Relaxed crystal structures

Pb2OI2 (C2/m), relaxed in r2SCAN+rVV10:
{"group": "C2/m", "cell": {"a": 13.207, "b": 6.571, "c": 9.584, "beta": 125.83}, "sites": [["Pb", "4i", 0.0595, 0, 0.3771], ["Pb", "4i", 0.3087, 0, 0.8795], ["O", "4i", 0.1204, 0, 0.6494], ["I", "4i", 0.1858, 0, 0.0909], ["I", "4i", 0.4078, 0, 0.6365]]}

SrPbO3 (Pnma), relaxed in r2SCAN+rVV10:
{"group": "Pnma", "cell": {"a": 5.993, "b": 8.324, "c": 5.854}, "sites": [["Pb", "4b", 0, 0, 0.5], ["Sr", "4c", 0.0495, 0.25, 0.9875], ["O", "4c", 0.4643, 0.25, 0.0973], ["O", "8d", 0.296, 0.051, 0.7009]]}

CaPbO3 (Pnma), relaxed in r2SCAN+rVV10:
{"group": "Pnma", "cell": {"a": 5.897, "b": 8.136, "c": 5.643}, "sites": [["Pb", "4b", 0, 0, 0.5], ["Ca", "4c", 0.0616, 0.25, 0.9817], ["O", "4c", 0.4406, 0.25, 0.1277], ["O", "8d", 0.3054, 0.0666, 0.6895]]}

TlPbI3 (Cmcm), relaxed in r2SCAN+rVV10:
{"group": "Cmcm", "cell": {"a": 4.617, "b": 14.915, "c": 11.797}, "sites": [["Pb", "4a", 0, 0, 0], ["Tl", "4c", 0, 0.2473, 0.25], ["I", "4c", 0, 0.919, 0.25], ["I", "8f", 0, 0.644, 0.0582]]}

RbPbI3 (Pnma), relaxed in r2SCAN+rVV10:
{"group": "Pnma", "cell": {"a": 9.028, "b": 12.11, "c": 8.053}, "sites": [["Pb", "4b", 0, 0, 0.5], ["Rb", "4c", 0.1043, 0.25, 0.9515], ["I", "4c", 0.4739, 0.25, 0.1231], ["I", "8d", 0.315, 0.0553, 0.6686]]}

CaPbO3 (R-3), relaxed in r2SCAN+rVV10:
{"group": "R-3", "cell": {"a": 5.697, "c": 15.262}, "sites": [["Ca", "6c", 0, 0, 0.1391], ["Pb", "6c", 0, 0, 0.3517], ["O", "18f", 0.0225, 0.3052, 0.2537]]}

CaPbO3 (R3c), relaxed in r2SCAN+rVV10:
{"group": "R3c", "cell": {"a": 5.761, "c": 14.626}, "sites": [["Pb", "6a", 0, 0, 0], ["Ca", "6a", 0, 0, 0.2782], ["O", "18b", 0.0626, 0.3596, 0.065]]}
